Relaxed structures from a DFT study of a free-standing (001) film of 6 cation layers cut from antipolar orthorhombic (Pbca) ZrO2; indexed on a 10.1 × 5.3 × 5.1 Å cell, with 5 H2O taken up on each face per 53 Å² cell

They can include metastable forms, forms that only their symmetry keeps from distorting, and reference structures, such as a clean host or a free molecule. Many lattices were held, and may come from another functional. Learned potentials proposed many of the starting structures, and made any amorphous part.

A film (20 H, 58 O and 24 Zr atoms), relaxed in r2SCAN+rVV10:
102
Lattice="5.2627 0 0 0 10.0684 0 0 0 35.3" pbc="T T F"
H 0.578 5.299 7.012
O 1.282 5.638 7.572
H 0.858 6.351 8.123
H 2.305 7.807 8.896
H 3.999 0.071 9.125
H 1.346 4.852 9.077
H 4.725 7.529 9.144
O 0.387 7.311 9.407
O 3.104 7.864 9.434
H 3.345 6.086 9.649
H 0.738 8.952 9.701
O 3.879 0.366 10.032
O 1.256 4.679 10.047
O 3.831 5.321 10.031
O 1.191 9.768 10.042
H 2.653 1.509 10.297
H 0.035 3.533 10.329
O 2.024 2.083 10.8
O 4.656 2.95 10.81
Zr 0.188 6.226 11.239
Zr 0.193 1.048 11.32
Zr 2.817 3.99 11.312
Zr 2.813 8.87 11.259
O 4.568 7.944 11.95
O 1.931 7.16 11.958
O 3.908 0.246 12.526
O 1.279 4.797 12.535
O 4.028 5.275 12.567
O 1.393 9.834 12.577
O 0.658 2.086 13.242
O 3.286 2.954 13.247
Zr 5.093 3.854 13.846
Zr 2.452 6.205 13.834
Zr 5.084 8.894 13.833
Zr 2.464 1.186 13.851
O 0.666 7.152 14.478
O 3.296 7.954 14.471
O 4.013 0.227 15.088
O 1.381 4.807 15.091
O 3.899 5.263 15.118
O 1.267 9.842 15.119
O 1.989 2.11 15.77
O 4.62 2.925 15.766
Zr 0.187 1.162 16.393
Zr 2.82 3.874 16.393
Zr 0.183 6.197 16.371
Zr 2.813 8.906 16.368
O 1.983 7.145 17
O 4.612 7.958 17.001
O 3.897 0.229 17.637
O 1.266 4.806 17.638
O 4.012 5.263 17.668
O 1.38 9.84 17.668
O 0.663 2.111 18.304
O 3.296 2.923 18.305
Zr 2.463 1.162 18.934
Zr 5.095 3.872 18.937
Zr 2.458 6.196 18.913
Zr 5.088 8.908 18.913
O 0.657 7.145 19.536
O 3.289 7.959 19.539
O 4.01 0.23 20.188
O 1.379 4.808 20.186
O 3.896 5.262 20.218
O 1.266 9.841 20.215
O 1.98 2.118 20.827
O 4.613 2.92 20.834
Zr 0.195 1.172 21.471
Zr 2.825 3.86 21.472
Zr 0.182 6.221 21.454
Zr 2.816 8.89 21.46
O 1.988 7.121 22.063
O 4.623 7.989 22.059
O 3.881 0.242 22.738
O 1.254 4.801 22.729
O 4.002 5.282 22.779
O 1.367 9.833 22.771
O 0.717 2.128 23.346
O 3.343 2.911 23.355
Zr 5.097 3.838 24.046
Zr 2.453 6.084 23.985
Zr 5.092 9.027 23.994
Zr 2.458 1.194 24.066
O 0.624 7.12 24.507
O 3.253 7.987 24.495
H 5.258 6.546 25.009
H 2.612 8.57 24.976
O 4.08 0.29 25.274
O 1.457 4.737 25.263
O 4.031 5.402 25.273
O 1.392 9.717 25.258
H 1.91 3.921 25.603
H 4.568 1.055 25.654
O 2.264 2.282 25.897
O 4.81 2.832 25.871
H 3.189 2.499 26.159
H 3.913 5.107 26.181
H 1.306 9.89 26.23
H 0.348 2.775 26.408
H 1.8 1.321 27.181
O 1.382 0.605 27.735
H 2.091 0.267 28.288

A film (20 H, 58 O and 24 Zr atoms), relaxed in r2SCAN+rVV10:
102
Lattice="5.2627 0 0 0 10.0684 0 0 0 35.1" pbc="T T F"
H 3.207 9.787 7
O 3.909 9.45 7.563
H 3.483 8.74 8.118
H 4.93 7.29 8.886
H 3.972 0.174 9.068
H 1.362 4.96 9.115
H 2.085 7.568 9.138
O 0.465 7.235 9.427
O 3.011 7.785 9.401
H 0.707 9.012 9.641
H 3.364 6.148 9.694
O 3.882 0.349 10.038
O 1.242 4.665 10.022
O 3.816 5.331 10.033
O 1.194 9.777 10.023
H 2.66 1.497 10.319
H 0.015 3.521 10.286
O 2.019 2.08 10.8
O 4.648 2.946 10.787
Zr 2.815 8.873 11.231
Zr 0.181 1.04 11.303
Zr 2.819 3.983 11.31
Zr 0.175 6.229 11.251
O 1.93 7.156 11.943
O 4.557 7.939 11.951
O 3.905 0.234 12.527
O 1.271 4.785 12.518
O 4.019 5.265 12.568
O 1.391 9.825 12.559
O 0.65 2.079 13.238
O 3.285 2.945 13.233
Zr 2.456 1.178 13.838
Zr 5.09 3.846 13.843
Zr 2.447 6.207 13.826
Zr 5.077 8.895 13.827
O 0.66 7.147 14.465
O 3.293 7.948 14.472
O 4.007 0.225 15.084
O 1.377 4.805 15.08
O 3.893 5.259 15.113
O 1.262 9.838 15.11
O 1.984 2.108 15.76
O 4.615 2.922 15.761
Zr 0.184 1.16 16.385
Zr 2.814 3.871 16.387
Zr 0.177 6.195 16.362
Zr 2.81 8.905 16.364
O 1.977 7.144 16.995
O 4.608 7.955 16.996
O 3.893 0.227 17.632
O 1.261 4.804 17.631
O 4.007 5.261 17.663
O 1.375 9.839 17.661
O 0.66 2.111 18.297
O 3.292 2.922 18.3
Zr 2.459 1.161 18.929
Zr 5.091 3.871 18.932
Zr 2.455 6.194 18.907
Zr 5.085 8.906 18.908
O 0.655 7.143 19.533
O 3.286 7.957 19.534
O 4.007 0.228 20.183
O 1.376 4.806 20.181
O 3.893 5.26 20.214
O 1.263 9.84 20.209
O 1.976 2.117 20.822
O 4.61 2.918 20.83
Zr 0.192 1.17 21.468
Zr 2.821 3.858 21.468
Zr 0.18 6.218 21.451
Zr 2.813 8.887 21.455
O 1.986 7.12 22.062
O 4.62 7.986 22.055
O 3.878 0.238 22.733
O 1.251 4.798 22.725
O 3.998 5.278 22.776
O 1.365 9.83 22.766
O 0.715 2.124 23.345
O 3.339 2.906 23.354
Zr 5.091 3.834 24.041
Zr 2.452 6.082 23.984
Zr 5.09 9.022 23.99
Zr 2.455 1.186 24.066
O 0.621 7.113 24.5
O 3.256 7.981 24.499
H 5.257 6.541 25.007
H 2.613 8.564 24.981
O 4.089 0.298 25.264
O 1.455 4.733 25.258
O 4.028 5.389 25.272
O 1.397 9.703 25.252
H 4.572 1.086 25.613
H 1.92 3.927 25.599
O 2.249 2.265 25.908
O 4.826 2.811 25.869
H 3.165 2.471 26.197
H 3.917 5.113 26.186
H 1.292 9.868 26.224
H 0.417 2.749 26.319
H 1.715 1.29 27.233
O 1.374 0.517 27.749
H 0.52 0.783 28.1

A film (20 H, 58 O and 24 Zr atoms), relaxed in r2SCAN+rVV10:
102
Lattice="5.2627 0 0 0 10.0684 0 0 0 35.3" pbc="T T F"
H 3.21 9.798 7.012
O 3.913 9.46 7.573
H 3.488 8.747 8.124
H 4.934 7.291 8.894
H 3.973 0.179 9.075
H 1.364 4.961 9.125
H 2.09 7.571 9.143
O 0.47 7.234 9.433
O 3.016 7.789 9.405
H 0.709 9.014 9.648
H 3.366 6.148 9.7
O 3.883 0.352 10.046
O 1.244 4.665 10.031
O 3.818 5.331 10.041
O 1.195 9.779 10.029
H 2.663 1.499 10.329
H 0.017 3.522 10.296
O 2.021 2.081 10.811
O 4.65 2.948 10.798
Zr 2.816 8.874 11.238
Zr 0.181 1.041 11.311
Zr 2.821 3.984 11.32
Zr 0.177 6.23 11.258
O 1.933 7.155 11.947
O 4.559 7.941 11.955
O 3.906 0.236 12.532
O 1.272 4.786 12.526
O 4.02 5.266 12.575
O 1.392 9.826 12.565
O 0.65 2.079 13.247
O 3.285 2.947 13.243
Zr 2.457 1.178 13.844
Zr 2.448 6.208 13.832
Zr 5.079 8.895 13.832
Zr 5.091 3.847 13.851
O 0.659 7.145 14.466
O 3.291 7.952 14.471
O 4.008 0.227 15.087
O 1.377 4.805 15.087
O 3.893 5.259 15.118
O 1.264 9.839 15.115
O 1.985 2.109 15.768
O 4.616 2.925 15.772
Zr 0.183 1.16 16.39
Zr 2.813 3.873 16.392
Zr 0.177 6.194 16.366
Zr 2.81 8.904 16.367
O 1.98 7.139 16.991
O 4.615 7.962 16.984
O 3.892 0.23 17.632
O 1.259 4.801 17.637
O 4.006 5.261 17.665
O 1.377 9.841 17.663
O 0.658 2.109 18.312
O 3.288 2.923 18.313
Zr 2.459 1.161 18.936
Zr 5.088 3.87 18.936
Zr 2.447 6.193 18.91
Zr 5.09 8.903 18.9
O 0.64 7.13 19.514
O 3.277 7.969 19.499
O 4.012 0.229 20.174
O 1.371 4.794 20.186
O 3.889 5.257 20.209
O 1.26 9.839 20.208
O 1.981 2.105 20.857
O 4.606 2.917 20.854
Zr 2.818 8.879 21.422
Zr 0.186 1.167 21.476
Zr 2.812 3.869 21.477
Zr 0.168 6.204 21.455
O 2.017 7.086 21.978
O 4.632 7.988 22.01
O 3.887 0.223 22.708
O 1.239 4.776 22.734
O 3.986 5.247 22.761
O 1.387 9.824 22.761
O 0.695 2.113 23.402
O 3.316 2.889 23.404
Zr 2.484 1.133 24.002
Zr 5.067 3.848 24.039
Zr 2.382 6.15 23.964
Zr 5.115 8.931 23.981
O 0.655 7.15 24.382
O 3.26 8.003 24.48
H 2.617 8.582 24.959
O 1.44 4.702 25.202
O 4.069 0.287 25.255
O 3.979 5.466 25.329
H 4.691 6.146 25.265
O 1.41 9.695 25.26
H 4.513 1.059 25.666
O 4.909 2.767 25.902
O 2.046 2.004 26.07
H 1.086 2.368 26.101
H 1.61 4.644 26.149
H 1.347 9.972 26.177
H 2.623 2.684 26.445
H 4.575 3.244 26.674
H 3.535 4.953 26.719
O 3.136 4.371 27.451
H 3.255 4.823 28.288
